Relaxed structures: Fm-3m NaBr(100) on Fd-3m ZnGa2O4(100)

2 cells of NaBr(100) on 1 of ZnGa2O4(100), with [010] along [011]; the film is strained by −0.1% and −0.1% in the plane and +0.3% along its normal. The learned potential PET-MAD placed the film on the substrate, for up to three pairs of terminations. DFT then relaxed up to 6 Å on each side of the interface, with the rest of the substrate held and the rest of the film rigid, and the same atoms of each slab alone.

The interface (14 Br, 18 Ga, 14 Na, 36 O and 9 Zn atoms), relaxed in r2SCAN+rVV10:
91
Lattice="5.8848 0 0 0 5.8848 0 0 0 53.76" pbc="T T F"
O 1.332 3.342 7.374
Ga 5.814 4.226 7.846
O 4.409 5.254 7.762
Zn 2.412 2.984 8.842
Ga 4.343 5.882 9.563
O 5.83 1.241 9.691
O 2.846 1.336 9.78
O 0.041 4.487 9.778
O 2.821 4.586 9.917
Ga 1.335 0.024 10.008
Zn 5.871 2.815 10.844
O 4.246 0.009 11.723
O 1.597 0.03 11.886
Ga 2.969 1.47 11.875
Ga 2.954 4.426 11.876
O 1.618 2.926 11.96
O 4.271 2.94 11.959
Zn 5.804 0 12.92
O 2.942 1.605 13.855
Ga 1.471 2.942 13.95
Ga 4.414 2.942 13.95
O 2.942 4.279 13.855
O 0 1.605 14.045
O 0 4.279 14.045
Zn 2.942 0 14.99
O 1.337 2.942 15.935
O 4.548 2.942 15.935
Ga 0 1.471 16.03
Ga 0 4.414 16.03
O 1.337 0 16.125
O 4.548 0 16.125
Zn 2.942 2.942 17.07
O 0 1.337 18.016
O 0 4.548 18.016
Ga 1.471 0 18.111
Ga 4.414 0 18.111
O 2.942 1.337 18.206
O 2.942 4.548 18.206
Zn 0 2.942 19.151
O 1.605 0 20.096
O 4.279 0 20.096
Ga 2.942 1.471 20.191
Ga 2.942 4.414 20.191
O 1.605 2.942 20.286
O 4.279 2.942 20.286
Zn 5.883 5.813 21.226
O 2.952 1.614 22.181
O 2.944 4.272 22.18
O 5.873 1.602 22.256
Ga 1.464 2.957 22.267
Ga 4.418 2.963 22.262
O 5.883 4.247 22.409
Zn 3.023 5.866 23.314
Ga 5.869 1.337 24.134
O 1.301 2.829 24.233
O 4.556 2.852 24.315
O 1.381 0.026 24.43
O 4.633 5.848 24.392
Ga 5.853 4.362 24.548
Zn 2.921 2.376 25.23
O 0.447 4.433 26.371
Ga 1.632 5.754 26.4
O 2.724 1.215 26.647
Na 5.849 4.045 28.518
Br 2.968 4.307 28.483
Br 0.094 1.159 28.631
Na 3.111 1.401 28.788
Br 0.025 4.168 31.524
Na 2.964 4.236 31.547
Na 0.066 1.22 31.563
Br 3.002 1.286 31.618
Br 0.041 1.256 34.519
Na 2.983 1.256 34.519
Na 0.041 4.199 34.519
Br 2.983 4.199 34.519
Na 0.041 1.256 37.472
Br 2.983 1.256 37.472
Br 0.041 4.199 37.472
Na 2.983 4.199 37.472
Br 0.041 1.256 40.425
Na 2.983 1.256 40.425
Na 0.041 4.199 40.425
Br 2.983 4.199 40.425
Na 0.052 1.261 43.396
Br 2.986 1.255 43.36
Br 0.044 4.198 43.36
Na 2.995 4.204 43.396
Na 2.988 1.256 46.26
Na 0.046 4.199 46.26
Br 0.045 1.254 46.391
Br 2.988 4.196 46.391

The strained slab of Fm-3m NaBr(100) alone (14 Br and 14 Na atoms), relaxed in r2SCAN+rVV10:
28
Lattice="5.8848 0 0 0 5.8848 0 0 0 32" pbc="T T F"
Br 0.047 1.264 7.083
Br 2.991 4.2 7.089
Na 2.994 1.264 7.217
Na 0.048 4.206 7.223
Na 0.041 1.258 10.068
Br 2.984 1.254 10.108
Br 0.041 4.202 10.112
Na 2.983 4.198 10.07
Br 0.036 1.257 13.044
Na 2.979 1.257 13.044
Na 0.036 4.199 13.044
Br 2.979 4.199 13.044
Na 0.036 1.257 15.997
Br 2.979 1.257 15.997
Br 0.036 4.199 15.997
Na 2.979 4.199 15.997
Br 0.036 1.257 18.95
Na 2.979 1.257 18.95
Na 0.036 4.199 18.95
Br 2.979 4.199 18.95
Na 0.048 1.262 21.922
Br 2.982 1.256 21.886
Br 0.039 4.199 21.886
Na 2.99 4.204 21.922
Na 2.984 1.257 24.786
Na 0.041 4.199 24.786
Br 0.041 1.255 24.917
Br 2.983 4.197 24.917

The interface (14 Br, 18 Ga, 14 Na, 36 O and 9 Zn atoms), relaxed in r2SCAN+rVV10:
91
Lattice="5.8848 0 0 0 5.8848 0 0 0 53.76" pbc="T T F"
O 1.43 2.676 7.454
O 4.224 3.878 7.474
Ga 5.842 3.439 7.817
Zn 2.922 2.997 8.51
O 5.827 1.24 9.612
O 0.058 4.543 9.563
O 2.95 1.308 9.736
Ga 1.42 0.058 9.815
O 2.896 4.616 9.818
Ga 4.431 5.833 9.76
Zn 0.006 2.873 10.741
O 1.605 0.027 11.748
O 4.272 5.873 11.72
Ga 2.963 1.48 11.773
Ga 2.927 4.418 11.791
O 1.61 2.937 11.87
O 4.279 2.945 11.867
Zn 5.872 0.001 12.856
O 2.942 1.605 13.768
O 2.942 4.279 13.768
Ga 1.471 2.942 13.863
Ga 4.414 2.942 13.863
O 0 1.605 13.958
O 0 4.279 13.958
Zn 2.942 0 14.903
O 1.337 2.942 15.848
O 4.548 2.942 15.848
Ga 0 1.471 15.943
Ga 0 4.414 15.943
O 1.337 0 16.038
O 4.548 0 16.038
Zn 2.942 2.942 16.983
O 0 1.337 17.929
O 0 4.548 17.929
Ga 1.471 0 18.024
Ga 4.414 0 18.024
O 2.942 1.337 18.119
O 2.942 4.548 18.119
Zn 0 2.942 19.064
O 1.605 0 20.009
O 4.279 0 20.009
Ga 2.942 1.471 20.104
Ga 2.942 4.414 20.104
O 1.605 2.942 20.199
O 4.279 2.942 20.199
Zn 5.883 0.074 21.137
O 2.944 1.612 22.093
O 2.953 4.271 22.093
Ga 1.465 2.928 22.18
Ga 4.418 2.921 22.175
O 5.874 4.284 22.166
O 5.884 1.638 22.323
Zn 3.023 0.018 23.228
Ga 5.869 4.55 24.042
O 1.301 3.056 24.146
O 4.556 3.034 24.228
O 4.633 0.037 24.306
O 1.382 5.859 24.345
Ga 5.853 1.524 24.462
Zn 2.921 3.509 25.144
Ga 1.632 0.131 26.316
O 0.447 1.452 26.286
O 2.72 4.667 26.563
Br 2.976 1.584 28.394
Na 5.858 1.851 28.436
Br 0.103 4.737 28.579
Na 3.118 4.49 28.706
Br 0.033 1.722 31.448
Na 2.971 1.653 31.47
Br 3.009 4.604 31.54
Na 0.072 4.67 31.495
Na 0.048 1.692 34.444
Br 2.99 1.692 34.444
Br 0.048 4.634 34.444
Na 2.99 4.634 34.444
Br 0.048 1.692 37.397
Na 2.99 1.692 37.397
Na 0.048 4.634 37.397
Br 2.99 4.634 37.397
Na 0.048 1.692 40.35
Br 2.99 1.692 40.35
Br 0.048 4.634 40.35
Na 2.99 4.634 40.35
Br 0.051 1.691 43.286
Na 3.002 1.697 43.322
Na 0.059 4.639 43.322
Br 2.993 4.633 43.286
Na 0.053 1.692 46.186
Na 2.995 4.634 46.186
Br 2.995 1.689 46.317
Br 0.052 4.632 46.317
